Relaxed point defects in CuAlTeSe (I212121)

Each is one defect in a periodic cell, named by the atoms that it adds and removes. Nearby atoms may have rearranged, and its site needn't be the most stable one. Unless it was free, the lattice is the bulk crystal's, which may come from another functional.

One Se vacancy (Al12Cu12Se11Te12, charge +2), relaxed in r2SCAN:
47
Lattice="-2.9156 -8.7509 -5.7488 2.9156 -8.7509 5.7488 -11.6622 0 0" pbc="T T T"
Se -4.361 -8.77 -5.617
Cu -2.744 -10.229 -4.394
Cu -8.809 -10.137 -4.443
Al -5.824 -7.252 -4.446
Al -10.564 -8.198 -3.602
Te -10.267 -5.685 -3.076
Te -10.241 -11.625 -2.888
Te -4.302 -11.61 -2.918
Te -13.051 -8.682 -2.888
Te -7.331 -8.728 -2.896
Te -4.271 -5.869 -2.851
Cu -8.311 -12.644 -1.737
Cu -8.971 -7.298 -1.569
Al -5.83 -4.37 -1.352
Cu -3.049 -13.088 -1.313
Al -11.778 -10.227 -1.25
Al -5.748 -10.139 -1.345
Cu -2.788 -7.244 -1.251
Al -11.673 -4.439 -1.267
Se -7.369 -5.839 -0.132
Se -4.374 -14.615 -0.006
Se -7.133 -11.603 -0.027
Se -1.614 -11.602 0.015
Se -10.205 -8.813 -0.005
Se -4.374 -8.673 -0.007
Se -10.204 -2.993 -0.005
Se -4.374 -2.939 -0.007
Se -1.378 -5.84 0.123
Al -8.626 -10.222 1.238
Cu -5.962 -7.247 1.241
Cu -5.694 -13.081 1.298
Al -3 -10.139 1.332
Al -8.738 -4.441 1.26
Al -2.918 -4.369 1.339
Cu 0.226 -7.293 1.563
Cu -0.435 -12.636 1.728
Te -4.475 -5.87 2.836
Te -10.162 -11.621 2.875
Te -4.443 -11.606 2.906
Te -7.358 -8.679 2.881
Te -1.416 -8.73 2.883
Te 1.533 -5.695 3.074
Al 1.806 -8.21 3.586
Cu -6.003 -10.228 4.387
Cu 0.064 -10.136 4.431
Al -2.924 -7.252 4.434
Se -4.385 -8.769 5.609

One Se vacancy (Al12Cu12Se11Te12, charge -2), loosely relaxed in r2SCAN:
47
Lattice="-2.9156 -8.7509 -5.7488 2.9156 -8.7509 5.7488 -11.6622 0 0" pbc="T T T"
Se -10.154 -8.727 -5.639
Al -5.827 -7.346 -4.48
Cu -2.942 -10.072 -4.43
Cu -8.796 -10.327 -4.325
Te -4.25 -5.818 -3.056
Te -13.069 -8.604 -2.996
Te -4.338 -11.592 -2.878
Te -7.345 -8.744 -2.869
Te -10.136 -11.859 -2.688
Te -10.062 -5.8 -2.723
Cu -2.901 -13.088 -1.363
Al -11.685 -10.164 -1.408
Cu -2.896 -7.254 -1.389
Al -5.762 -4.347 -1.419
Al -5.817 -10.129 -1.276
Al -11.65 -4.312 -1.323
Cu -8.675 -7.291 -1.225
Al -11.709 -15.553 -1.128
Cu -9.435 -14.3 -0.844
Se -1.499 -11.534 -0.051
Se -4.374 -14.618 -0.006
Se -7.235 -11.521 0.042
Se -10.199 -8.795 -0.012
Se -4.367 -8.654 -0.001
Se -7.208 -5.721 -0.008
Se -1.533 -5.721 -0.005
Se -4.366 -2.941 -0.007
Se -10.206 -2.837 -0.013
Cu -11.053 -14.206 0.853
Al -8.713 -15.59 1.118
Cu -0.064 -7.306 1.199
Al -2.919 -10.136 1.269
Al -8.76 -4.31 1.302
Cu -5.842 -13.089 1.354
Al -8.713 -10.156 1.39
Cu -5.838 -7.246 1.392
Al -2.985 -4.356 1.412
Te -10.27 -11.859 2.661
Te 1.305 -5.798 2.695
Te -4.409 -11.588 2.867
Te -1.393 -8.742 2.859
Te -7.346 -8.59 2.99
Te -4.506 -5.799 3.072
Cu 0.072 -10.319 4.311
Cu -5.805 -10.064 4.416
Al -2.923 -7.349 4.469
Se 1.426 -8.704 5.627

One Se vacancy (Al12Cu12Se11Te12, charge +1, atomic moments summing to 0.5 μB), relaxed in r2SCAN:
47
Lattice="-2.9156 -8.7509 -5.7488 2.9156 -8.7509 5.7488 -11.6622 0 0" pbc="T T T"
Se -4.387 -8.775 -5.672
Al -5.801 -7.262 -4.475
Cu -8.758 -10.171 -4.435
Cu -2.781 -10.206 -4.423
Al -10.523 -8.305 -3.478
Te -10.327 -5.708 -3.094
Te -10.259 -11.616 -2.893
Te -4.29 -11.621 -2.922
Te -13.107 -8.658 -2.897
Te -7.291 -8.716 -2.905
Te -4.274 -5.848 -2.868
Cu -8.315 -12.604 -1.736
Cu -8.99 -7.31 -1.587
Al -5.732 -10.134 -1.357
Al -5.842 -4.381 -1.351
Cu -3.017 -13.104 -1.327
Al -11.796 -10.184 -1.278
Cu -2.81 -7.222 -1.252
Al -11.655 -4.437 -1.274
Se -7.378 -5.836 -0.133
Se -4.374 -14.607 -0.006
Se -7.129 -11.578 -0.021
Se -1.617 -11.577 0.012
Se -10.203 -8.805 -0.007
Se -4.374 -8.666 -0.005
Se -10.204 -2.979 -0.005
Se -4.372 -2.968 -0.007
Se -1.368 -5.835 0.123
Cu -5.938 -7.223 1.246
Cu -5.729 -13.104 1.319
Al -8.612 -10.182 1.265
Al -3.014 -10.133 1.345
Al -8.754 -4.438 1.265
Al -2.904 -4.381 1.339
Cu 0.245 -7.312 1.575
Cu -0.432 -12.599 1.732
Te -10.145 -11.615 2.88
Te -4.456 -11.62 2.908
Te -7.303 -8.66 2.888
Te -1.456 -8.715 2.892
Te -4.472 -5.846 2.856
Te -10.082 -5.71 3.083
Al -9.887 -8.307 3.466
Cu -5.964 -10.209 4.412
Cu 0.014 -10.17 4.421
Al -2.947 -7.262 4.463
Se -4.361 -8.775 5.661

One Se vacancy (Al12Cu12Se11Te12, charge -1, atomic moments summing to 0.6 μB), loosely relaxed in r2SCAN:
47
Lattice="-2.9156 -8.7509 -5.7488 2.9156 -8.7509 5.7488 -11.6622 0 0" pbc="T T T"
Se -10.189 -8.708 -5.647
Al -5.83 -7.343 -4.481
Cu -2.936 -10.107 -4.447
Cu -8.8 -10.32 -4.317
Te -4.23 -5.82 -3.072
Te -13.096 -8.628 -2.995
Te -4.333 -11.594 -2.872
Te -7.351 -8.737 -2.879
Te -10.101 -5.799 -2.805
Te -10.122 -11.864 -2.673
Al -11.668 -10.151 -1.391
Cu -2.892 -7.245 -1.378
Al -5.76 -4.333 -1.435
Cu -2.906 -13.073 -1.344
Al -5.821 -10.125 -1.281
Cu -8.692 -7.259 -1.263
Al -11.667 -4.326 -1.334
Al -11.639 -15.66 -1.125
Cu -9.425 -14.221 -0.879
Se -4.372 -14.612 -0.007
Se -7.253 -11.51 0.038
Se -1.49 -11.514 -0.05
Se -10.201 -8.753 -0.009
Se -4.372 -8.649 -0.003
Se -7.218 -5.726 -0.03
Se -1.528 -5.727 0.019
Se -10.204 -2.882 -0.011
Se -4.372 -2.936 -0.004
Cu -11.016 -14.171 0.883
Al -8.77 -15.676 1.118
Cu -0.046 -7.265 1.242
Cu -5.836 -13.074 1.33
Al -2.92 -10.126 1.271
Al -8.746 -4.325 1.319
Al -8.736 -10.148 1.379
Cu -5.851 -7.243 1.373
Al -2.989 -4.338 1.427
Te -10.292 -11.863 2.655
Te 1.354 -5.801 2.789
Te -4.414 -11.591 2.858
Te -1.391 -8.735 2.866
Te -7.313 -8.623 2.987
Te -4.524 -5.814 3.07
Cu 0.058 -10.316 4.309
Cu -5.807 -10.101 4.435
Al -2.917 -7.343 4.469
Se 1.451 -8.702 5.638

One Te vacancy (Al12Cu12Se12Te11, charge +2), loosely relaxed in r2SCAN:
47
Lattice="-2.9156 -8.7509 -5.7488 2.9156 -8.7509 5.7488 -11.6622 0 0" pbc="T T T"
Cu -8.633 -10.107 -4.513
Al -5.798 -7.26 -4.414
Te -10.25 -11.481 -3.025
Te -4.208 -5.773 -2.955
Te -4.269 -11.635 -2.858
Te -7.291 -8.73 -2.871
Te -10.24 -6.01 -2.728
Cu -3.016 -13.274 -1.372
Al -5.804 -4.398 -1.365
Cu -8.917 -12.903 -1.323
Al -5.829 -10.217 -1.327
Al -11.725 -4.394 -1.31
Cu -8.666 -7.394 -1.225
Cu -3.266 -6.99 -0.978
Al -11.131 -10.954 -0.677
Se -1.65 -11.668 -0.108
Se -10.196 -2.968 -0.057
Se -1.441 -17.412 -0.028
Se -4.416 -14.654 0.018
Se -10.291 -14.536 -0.038
Se -7.281 -11.645 0.033
Se -4.381 -8.811 0.023
Se -7.276 -5.806 -0.016
Se -4.375 -2.955 -0.015
Se -10.164 -8.884 0.053
Se -1.469 -5.823 0.063
Al -8.357 -15.543 0.853
Cu -0.306 -1.74 0.93
Cu 0.01 -12.83 1.203
Cu 0.009 -7.364 1.294
Cu -5.741 -7.196 1.285
Al -8.762 -4.403 1.31
Cu -5.988 -13.309 1.362
Al -8.623 -10.162 1.412
Al -2.958 -10.237 1.376
Al -2.911 -4.331 1.362
Te -4.479 -11.762 2.849
Te 1.39 -5.871 2.826
Te 1.44 -11.602 2.901
Te -1.4 -8.791 2.852
Te -7.118 -8.69 2.882
Te -4.463 -5.719 2.931
Al -8.733 -7.303 4.345
Al -2.894 -7.284 4.337
Cu -5.809 -10.242 4.394
Cu -0.004 -10.189 4.492
Se -4.36 -8.695 5.682

One Te vacancy (Al12Cu12Se12Te11, charge -2), loosely relaxed in r2SCAN:
47
Lattice="-2.9156 -8.7509 -5.7488 2.9156 -8.7509 5.7488 -11.6622 0 0" pbc="T T T"
Al -12.168 -7.692 -4.476
Cu -8.817 -10.208 -4.448
Al -5.801 -7.285 -4.427
Cu -2.184 -9.282 -3.887
Te -4.131 -11.436 -2.951
Te -10.41 -6.076 -2.978
Te -7.351 -8.748 -2.884
Te -10.436 -11.412 -2.848
Te -4.139 -6.082 -2.774
Cu -2.247 -8.101 -1.677
Cu -8.892 -12.931 -1.431
Al -11.618 -4.429 -1.359
Cu -2.94 -13.058 -1.324
Al -5.806 -10.214 -1.333
Al -12.228 -9.788 -1.333
Cu -8.806 -7.25 -1.332
Al -5.711 -4.497 -1.318
Se -10.217 -14.545 -0.097
Se -1.413 -17.439 0.031
Se -4.379 -14.614 -0.002
Se -7.291 -11.643 -0.015
Se -10.226 -8.786 -0.026
Se -4.358 -8.83 0.021
Se -7.264 -5.821 0.019
Se -1.461 -5.801 -0.046
Se -10.202 -2.988 -0.031
Se -4.359 -2.944 0.004
Se -1.476 -11.691 0.084
Al -8.766 -10.173 1.285
Cu 0.003 -7.299 1.282
Al -8.736 -4.329 1.31
Al -2.77 -4.278 1.316
Cu -5.977 -13.281 1.365
Cu -0.011 -13.203 1.367
Al -2.966 -10.312 1.355
Cu -5.761 -7.274 1.367
Te -1.452 -8.752 2.847
Te 1.387 -5.811 2.846
Te -4.423 -11.854 2.897
Te 1.424 -11.667 2.866
Te -7.225 -8.759 2.888
Te -4.391 -5.679 2.874
Cu -5.791 -10.283 4.408
Cu 0.025 -10.158 4.42
Al -2.957 -7.275 4.419
Al -8.759 -7.244 4.41
Se -4.391 -8.72 5.682

One Te vacancy (Al12Cu12Se12Te11, charge +1, atomic moments summing to 0.5 μB), loosely relaxed in r2SCAN:
47
Lattice="-2.9156 -8.7509 -5.7488 2.9156 -8.7509 5.7488 -11.6622 0 0" pbc="T T T"
Cu -8.641 -10.093 -4.537
Al -5.792 -7.269 -4.41
Te -10.272 -11.451 -3.049
Te -7.295 -8.734 -2.87
Te -4.214 -5.779 -2.932
Te -4.284 -11.644 -2.842
Te -10.377 -6.147 -2.674
Cu -2.975 -13.27 -1.368
Al -5.829 -4.386 -1.372
Cu -8.965 -12.875 -1.327
Al -5.829 -10.2 -1.313
Al -11.687 -4.408 -1.31
Cu -8.661 -7.379 -1.222
Cu -3.262 -6.976 -0.944
Al -11.031 -11.088 -0.607
Se -1.648 -11.657 -0.105
Se -1.437 -17.412 -0.024
Se -4.386 -14.672 0.005
Se -10.316 -14.522 -0.005
Se -7.293 -11.623 0.041
Se -10.169 -8.91 0.031
Se -4.383 -8.804 0.046
Se -7.269 -5.802 -0.002
Se -10.197 -2.955 -0.046
Se -4.381 -2.944 -0.032
Se -1.466 -5.804 0.083
Al -8.015 -15.143 0.52
Cu -0.314 -1.74 0.956
Cu -0.004 -12.846 1.231
Cu -6.129 -13.478 1.334
Cu 0.019 -7.389 1.268
Cu -5.769 -7.201 1.323
Al -8.763 -4.395 1.312
Al -2.976 -10.275 1.382
Al -8.643 -10.142 1.423
Al -2.932 -4.325 1.353
Te -4.539 -11.823 2.806
Te -1.41 -8.8 2.835
Te 1.393 -5.887 2.81
Te 1.449 -11.606 2.917
Te -7.134 -8.693 2.918
Te -4.464 -5.712 2.942
Cu -5.762 -10.241 4.401
Al -8.719 -7.262 4.38
Al -2.908 -7.317 4.356
Cu 0.004 -10.176 4.484
Se -4.361 -8.689 5.698

One Te vacancy (Al12Cu12Se12Te11, charge -1, atomic moments summing to 0.6 μB), loosely relaxed in r2SCAN:
47
Lattice="-2.9156 -8.7509 -5.7488 2.9156 -8.7509 5.7488 -11.6622 0 0" pbc="T T T"
Se -4.242 -8.709 -5.681
Cu -8.816 -10.212 -4.44
Al -5.783 -7.3 -4.432
Al -12.15 -7.624 -4.346
Cu -2.253 -9.343 -3.797
Te -4.124 -11.469 -2.964
Te -10.372 -6.028 -2.964
Te -7.348 -8.744 -2.889
Te -10.402 -11.463 -2.835
Te -4.141 -6.034 -2.805
Cu -2.328 -8.038 -1.714
Cu -8.862 -12.965 -1.377
Al -5.786 -10.205 -1.36
Al -12.216 -9.847 -1.446
Al -11.627 -4.398 -1.356
Cu -2.943 -13.074 -1.324
Cu -8.82 -7.274 -1.324
Al -5.723 -4.481 -1.319
Se -10.217 -14.598 -0.057
Se -10.308 -8.78 -0.062
Se -1.457 -5.833 -0.076
Se -7.385 -17.482 0.004
Se -4.37 -14.634 -0.007
Se -7.272 -11.618 -0.02
Se -1.484 -11.649 0.041
Se -4.275 -8.81 -0.035
Se -7.271 -5.827 0
Se -10.203 -2.964 -0.001
Se -4.362 -2.95 0.013
Al -8.797 -10.163 1.247
Cu -5.938 -13.253 1.332
Cu -0.005 -13.167 1.332
Cu -5.725 -7.268 1.315
Cu -0.034 -7.298 1.309
Al -8.733 -4.35 1.307
Al -2.784 -4.311 1.3
Al -2.946 -10.291 1.379
Te -7.209 -8.762 2.818
Te -4.43 -11.832 2.888
Te 1.417 -11.642 2.861
Te -1.464 -8.748 2.917
Te 1.386 -5.828 2.852
Te -4.398 -5.693 2.88
Cu -5.812 -10.274 4.399
Al -8.733 -7.267 4.373
Cu 0.05 -10.161 4.471
Al -3.006 -7.285 4.461

One Al vacancy (Al11Cu12Se12Te12, charge -3), loosely relaxed in r2SCAN:
47
Lattice="-2.9156 -8.7509 -5.7488 2.9156 -8.7509 5.7488 -11.6622 0 0" pbc="T T T"
Cu -8.825 -10.162 -4.471
Al -11.635 -7.426 -4.461
Al -5.869 -7.165 -4.478
Cu -2.936 -10.184 -4.426
Te -10.134 -11.695 -2.866
Te -4.332 -11.685 -2.894
Te -7.312 -8.744 -2.909
Te -10.175 -5.836 -2.921
Te -1.538 -8.749 -2.818
Te -4.311 -5.828 -2.834
Cu -8.692 -13.207 -1.391
Cu -8.736 -7.275 -1.363
Cu -2.928 -13.143 -1.262
Al -11.657 -10.235 -1.333
Al -5.811 -10.206 -1.344
Al -11.685 -4.411 -1.344
Al -5.835 -4.326 -1.33
Cu -2.944 -7.287 -1.237
Se -4.355 -14.632 -0.056
Se -1.466 -17.434 -0.003
Se -10.199 -14.662 0.012
Se -1.434 -11.653 -0.007
Se -7.27 -11.64 -0.011
Se -10.179 -8.8 -0.033
Se -4.377 -8.828 0.035
Se -7.288 -5.784 -0.014
Se -1.47 -5.776 0.022
Se -10.241 -2.985 0.008
Se -4.377 -2.91 -0.019
Cu -5.706 -13.168 1.283
Cu 0.026 -13.135 1.325
Al -8.719 -10.211 1.31
Cu -0.041 -7.382 1.331
Al -8.747 -4.383 1.333
Al -2.801 -10.173 1.396
Cu -5.759 -7.187 1.352
Al -3.047 -4.41 1.379
Te -4.431 -11.637 2.879
Te 1.412 -11.637 2.878
Te -7.221 -8.742 2.852
Te -1.528 -8.647 2.922
Te 1.394 -5.845 2.85
Te -4.288 -5.922 2.954
Cu -0.06 -10.115 4.333
Al -8.746 -7.295 4.407
Cu -5.853 -10.192 4.518
Se -4.411 -8.727 5.724

One Al vacancy (Al11Cu12Se12Te12, charge -2, atomic moments summing to 0.7 μB), loosely relaxed in r2SCAN:
47
Lattice="-2.9156 -8.7509 -5.7488 2.9156 -8.7509 5.7488 -11.6622 0 0" pbc="T T T"
Al -11.614 -7.43 -4.459
Al -5.874 -7.167 -4.473
Cu -8.844 -10.158 -4.446
Cu -2.945 -10.191 -4.425
Te -10.104 -11.731 -2.851
Te -4.334 -11.684 -2.881
Te -7.328 -8.73 -2.903
Te -10.183 -5.814 -2.925
Te -1.518 -8.767 -2.832
Te -4.302 -5.836 -2.844
Cu -8.668 -13.259 -1.367
Al -5.836 -10.205 -1.353
Cu -8.753 -7.256 -1.363
Al -11.644 -10.236 -1.331
Cu -2.928 -7.305 -1.263
Al -11.691 -4.385 -1.345
Al -5.822 -4.334 -1.338
Cu -2.922 -13.132 -1.232
Se -4.356 -14.637 -0.063
Se -1.473 -17.435 0.001
Se -10.19 -14.675 0.013
Se -7.28 -11.652 -0.012
Se -1.432 -11.629 0.016
Se -10.189 -8.781 -0.027
Se -4.393 -8.812 0.011
Se -7.278 -5.786 -0.019
Se -1.467 -5.785 0.001
Se -10.24 -2.977 0.011
Se -4.388 -2.92 0.013
Cu -5.7 -13.171 1.279
Cu 0.032 -13.143 1.312
Al -8.726 -10.199 1.311
Cu -0.019 -7.347 1.319
Cu -5.766 -7.2 1.341
Al -8.74 -4.383 1.322
Al -2.858 -10.161 1.375
Al -3.006 -4.418 1.373
Te -4.427 -11.639 2.883
Te 1.371 -11.608 2.876
Te -7.219 -8.751 2.857
Te -1.533 -8.591 2.896
Te -4.248 -6.003 2.942
Te 1.403 -5.822 2.863
Cu -0.106 -10.099 4.372
Al -8.75 -7.301 4.403
Cu -5.851 -10.197 4.521
Se -4.397 -8.734 5.716

One interstitial Se atom (Al12Cu12Se13Te12, charge -2), relaxed in r2SCAN:
49
Lattice="-2.9156 -8.7509 -5.7488 2.9156 -8.7509 5.7488 -11.6622 0 0" pbc="T T T"
Se -10.155 -8.762 -5.678
Cu -3.034 -10.185 -4.401
Al -11.657 -7.369 -4.378
Al -5.767 -7.3 -4.446
Cu -8.623 -10.143 -4.344
Te -4.272 -5.586 -3.306
Te -4.41 -11.858 -3.063
Te -10.187 -11.586 -2.866
Te -10.118 -5.85 -2.929
Te -7.208 -8.728 -2.755
Te -1.615 -8.714 -2.837
Cu -2.651 -6.74 -1.68
Al -5.844 -10.541 -1.371
Al -11.491 -4.23 -1.394
Cu -3 -13.123 -1.337
Al -11.699 -10.133 -1.335
Cu -8.759 -7.28 -1.301
Cu -9.06 -12.972 -1.061
Al -5.62 -4.647 -1.129
Se -1.362 -11.703 -0.108
Se -1.149 -5.665 -0.097
Se -10.202 -14.795 -0.004
Se -4.37 -14.687 -0.002
Se -4.376 -9.453 0.001
Se -10.202 -8.765 -0.003
Se -4.367 -6.406 -0.003
Se -4.367 -2.844 -0.004
Se -10.201 -2.733 -0.005
Se -7.379 -11.705 0.103
Se -7.588 -5.666 0.092
Cu 0.322 -12.97 1.055
Al -3.117 -4.646 1.124
Cu -5.74 -13.123 1.336
Al -8.699 -10.129 1.326
Cu 0.02 -7.28 1.299
Al -2.898 -10.541 1.364
Al -8.911 -4.229 1.383
Cu -6.087 -6.742 1.673
Te -1.537 -8.726 2.748
Te -7.122 -8.715 2.834
Te -10.212 -11.579 2.857
Te 1.378 -5.844 2.921
Te -4.323 -11.863 3.059
Te -4.468 -5.588 3.297
Cu -0.117 -10.137 4.337
Cu -5.699 -10.187 4.396
Al -8.746 -7.37 4.37
Al -2.974 -7.297 4.44
Se 1.416 -8.763 5.673

One interstitial Se atom (Al12Cu12Se13Te12, charge -1, atomic moments summing to 0.7 μB), relaxed in r2SCAN:
49
Lattice="-2.9156 -8.7509 -5.7488 2.9156 -8.7509 5.7488 -11.6622 0 0" pbc="T T T"
Se -10.168 -8.766 -5.693
Cu -3.012 -10.189 -4.405
Al -11.649 -7.363 -4.392
Al -5.792 -7.332 -4.449
Cu -8.652 -10.121 -4.332
Te -4.29 -5.636 -3.232
Te -4.388 -11.833 -3.031
Te -10.187 -11.599 -2.867
Te -10.118 -5.852 -2.933
Te -1.587 -8.73 -2.842
Te -7.227 -8.727 -2.749
Cu -2.675 -6.794 -1.623
Al -5.836 -10.497 -1.362
Al -11.5 -4.252 -1.399
Cu -2.995 -13.137 -1.329
Al -11.695 -10.168 -1.317
Cu -8.786 -7.289 -1.304
Cu -9.009 -13.016 -1.109
Al -5.672 -4.537 -1.138
Se -1.383 -11.723 -0.08
Se -1.158 -5.681 -0.07
Se -10.201 -14.775 -0.003
Se -4.37 -14.692 -0.003
Se -4.37 -9.355 -0.003
Se -10.2 -8.787 -0.004
Se -4.37 -6.273 -0.004
Se -10.202 -2.77 -0.002
Se -4.369 -2.779 -0.003
Se -7.355 -11.723 0.073
Se -7.58 -5.683 0.064
Cu 0.27 -13.015 1.106
Al -3.069 -4.539 1.131
Cu -5.745 -13.138 1.325
Al -8.703 -10.165 1.309
Cu 0.049 -7.289 1.298
Al -2.905 -10.498 1.355
Al -8.9 -4.251 1.39
Cu -6.06 -6.794 1.618
Te -1.513 -8.726 2.74
Te -7.149 -8.73 2.836
Te 1.451 -11.594 2.859
Te 1.377 -5.847 2.925
Te -4.355 -11.829 3.025
Te -4.451 -5.636 3.228
Cu -0.087 -10.12 4.326
Cu -5.729 -10.188 4.405
Al -8.754 -7.363 4.383
Al -2.948 -7.331 4.441
Se 1.43 -8.767 5.686

One interstitial Te atom (Al12Cu12Se12Te13, charge -2), loosely relaxed in r2SCAN:
49
Lattice="-2.9156 -8.7509 -5.7488 2.9156 -8.7509 5.7488 -11.6622 0 0" pbc="T T T"
Al -11.736 -7.553 -4.666
Cu -8.605 -10.223 -4.308
Al -5.739 -7.212 -4.295
Cu -3.098 -9.958 -4.194
Te -10.395 -5.878 -3.438
Te -4.141 -5.779 -2.855
Te -10.138 -11.646 -2.804
Te -4.35 -11.646 -2.766
Te -7.288 -8.648 -2.766
Te -1.481 -8.685 -2.746
Cu -9.311 -7.539 -1.767
Cu -8.744 -13.131 -1.27
Al -11.681 -10.244 -1.266
Al -5.559 -4.262 -1.272
Cu -2.887 -13.072 -1.233
Al -5.807 -10.158 -1.248
Cu -2.848 -7.19 -1.176
Al -11.352 -4.365 -1.169
Se -9.336 -5.452 -0.659
Se -10.236 -14.724 -0.102
Se -7.259 -11.589 0.022
Se -4.17 -8.894 0.043
Se -7.187 -0.186 -0.036
Se -1.47 -17.37 0.051
Se -4.239 -14.626 0.081
Se -1.384 -11.714 0.105
Se -10.283 -8.837 0.07
Se -1.413 -5.713 0.079
Se -4.149 -2.781 0.052
Se -10.372 -2.552 0.289
Te -6.481 -5.726 0.499
Cu -5.744 -13.129 1.268
Cu 0.212 -13.135 1.319
Al -8.741 -10.213 1.346
Al -8.786 -4.271 1.28
Cu 0.007 -7.218 1.391
Al -2.916 -4.386 1.404
Al -2.843 -10.32 1.46
Cu -5.32 -7.648 1.683
Te -7.236 -8.782 2.902
Te -1.328 -8.776 2.918
Te 1.395 -5.742 2.929
Te -4.417 -11.759 2.968
Te -10.095 -11.711 2.958
Te -4.234 -5.879 3.156
Cu 0.187 -10.161 4.417
Al -8.814 -7.277 4.358
Cu -5.919 -10.29 4.5
Al -2.76 -7.382 4.615

One interstitial Te atom (Al12Cu12Se12Te13, charge -1, atomic moments summing to 0.6 μB), loosely relaxed in r2SCAN:
49
Lattice="-2.9156 -8.7509 -5.7488 2.9156 -8.7509 5.7488 -11.6622 0 0" pbc="T T T"
Al -11.766 -7.499 -4.621
Cu -8.626 -10.196 -4.332
Al -5.779 -7.202 -4.311
Cu -3.104 -9.964 -4.245
Te -10.357 -5.9 -3.322
Te -4.154 -5.787 -2.861
Te -10.156 -11.614 -2.81
Te -4.314 -11.636 -2.76
Te -7.291 -8.66 -2.762
Te -1.501 -8.702 -2.763
Cu -9.312 -7.597 -1.686
Cu -8.725 -13.122 -1.325
Al -11.699 -10.24 -1.253
Al -5.811 -10.172 -1.251
Al -5.535 -4.238 -1.294
Cu -2.902 -13.088 -1.211
Cu -2.835 -7.189 -1.192
Al -11.29 -4.408 -1.204
Se -9.112 -5.47 -0.596
Se -10.208 -14.679 -0.108
Se -1.483 -17.348 0.041
Se -7.272 -11.604 0.014
Se -4.172 -8.899 0.027
Se -1.344 -5.737 0.047
Se -7.217 -0.12 -0.02
Se -4.306 -14.621 0.068
Se -1.39 -11.725 0.105
Se -10.299 -8.854 0.102
Se -4.141 -2.796 0.072
Se -10.398 -2.576 0.229
Te -6.527 -5.714 0.523
Cu -5.785 -13.117 1.279
Cu 0.211 -13.132 1.33
Al -2.846 -10.328 1.445
Al -8.748 -10.237 1.362
Cu -0.002 -7.251 1.406
Al -2.803 -4.358 1.375
Al -8.909 -4.189 1.372
Cu -5.371 -7.661 1.637
Te -7.24 -8.793 2.914
Te -1.336 -8.801 2.924
Te 1.363 -5.763 2.947
Te -4.414 -11.754 2.967
Te -10.085 -11.737 2.977
Te -4.229 -5.851 3.041
Cu 0.196 -10.177 4.424
Al -8.793 -7.263 4.373
Cu -5.886 -10.281 4.499
Al -2.79 -7.383 4.554

One interstitial Al atom (Al13Cu12Se12Te12, charge +3), loosely relaxed in r2SCAN:
49
Lattice="-2.9156 -8.7509 -5.7488 2.9156 -8.7509 5.7488 -11.6622 0 0" pbc="T T T"
Se -10.191 -8.751 -5.734
Se -4.492 -8.807 -5.674
Cu -8.67 -10.186 -4.452
Cu -2.939 -10.193 -4.399
Al -11.606 -7.328 -4.379
Al -5.861 -7.284 -4.348
Te -10.187 -11.621 -2.947
Te -1.521 -8.746 -2.87
Te -4.265 -5.858 -2.869
Te -10.11 -5.809 -2.902
Te -4.274 -11.705 -2.842
Te -7.362 -8.747 -2.819
Cu -8.753 -13.123 -1.395
Al -11.693 -4.396 -1.404
Al -5.766 -4.345 -1.38
Cu -2.86 -13.164 -1.293
Al -11.725 -10.191 -1.28
Al -5.828 -10.23 -1.343
Cu -8.787 -7.28 -1.295
Cu -2.915 -7.311 -1.253
Se -10.312 -2.859 -0.092
Se -10.239 -14.681 -0.034
Se -4.335 -14.626 0.002
Se -7.311 -11.67 -0.036
Se -1.489 -11.625 0.013
Se -10.221 -8.782 -0.014
Se -4.42 -8.771 0.03
Se -1.42 -5.805 -0.003
Se -7.328 -5.746 0.004
Se -4.364 -2.937 -0.009
Al -8.847 -4.204 1.16
Cu -5.803 -13.118 1.26
Cu -0.024 -13.108 1.282
Al -8.799 -10.25 1.253
Cu 0.071 -7.243 1.31
Al -2.838 -4.305 1.254
Al -2.921 -10.178 1.362
Cu -5.832 -7.295 1.384
Te 1.383 -11.663 2.838
Te -1.366 -8.706 2.849
Te -4.432 -11.673 2.866
Te -7.275 -8.801 2.916
Te -10.128 -5.821 2.875
Al -7.154 -5.831 2.863
Te -4.297 -5.839 2.875
Cu -5.775 -10.215 4.45
Cu -0.039 -10.225 4.391
Al -2.843 -7.368 4.499
Al -8.859 -7.467 4.563

One interstitial Al atom (Al13Cu12Se12Te12, charge +2, atomic moments summing to 0.6 μB), loosely relaxed in r2SCAN:
49
Lattice="-2.9156 -8.7509 -5.7488 2.9156 -8.7509 5.7488 -11.6622 0 0" pbc="T T T"
Se -4.442 -8.773 -5.713
Se -10.211 -8.742 -5.739
Cu -8.685 -10.168 -4.454
Cu -2.921 -10.194 -4.433
Al -11.632 -7.312 -4.387
Al -5.842 -7.294 -4.377
Te -4.301 -11.666 -2.869
Te -10.176 -11.596 -2.921
Te -1.526 -8.741 -2.88
Te -10.129 -5.822 -2.886
Te -4.288 -5.838 -2.885
Te -7.355 -8.735 -2.833
Cu -8.713 -13.078 -1.37
Al -11.673 -4.379 -1.377
Al -5.799 -4.366 -1.373
Cu -2.943 -13.127 -1.284
Al -11.717 -10.182 -1.295
Al -5.827 -10.213 -1.348
Cu -8.78 -7.284 -1.289
Cu -2.92 -7.287 -1.293
Se -10.231 -14.659 -0.006
Se -4.362 -14.634 0.018
Se -7.281 -11.639 -0.011
Se -1.478 -11.636 0.001
Se -10.226 -8.779 -0.004
Se -4.366 -8.8 -0.002
Se -7.294 -5.78 -0.002
Se -1.444 -5.794 -0.023
Se -10.256 -2.913 -0.042
Se -4.385 -2.942 -0.01
Al -2.846 -4.297 1.247
Cu -5.818 -13.125 1.291
Cu -0.006 -13.106 1.286
Al -8.789 -10.237 1.274
Al -2.915 -10.215 1.349
Cu -0.003 -7.272 1.295
Al -8.839 -4.313 1.278
Cu -5.765 -7.338 1.353
Te -4.435 -11.677 2.868
Te 1.39 -11.663 2.851
Te -7.261 -8.814 2.902
Te -1.388 -8.748 2.858
Al -7.05 -5.842 2.865
Te -4.268 -5.833 2.877
Te 1.365 -5.824 2.882
Cu -0.029 -10.229 4.419
Cu -5.795 -10.231 4.456
Al -8.86 -7.372 4.468
Al -2.849 -7.378 4.498
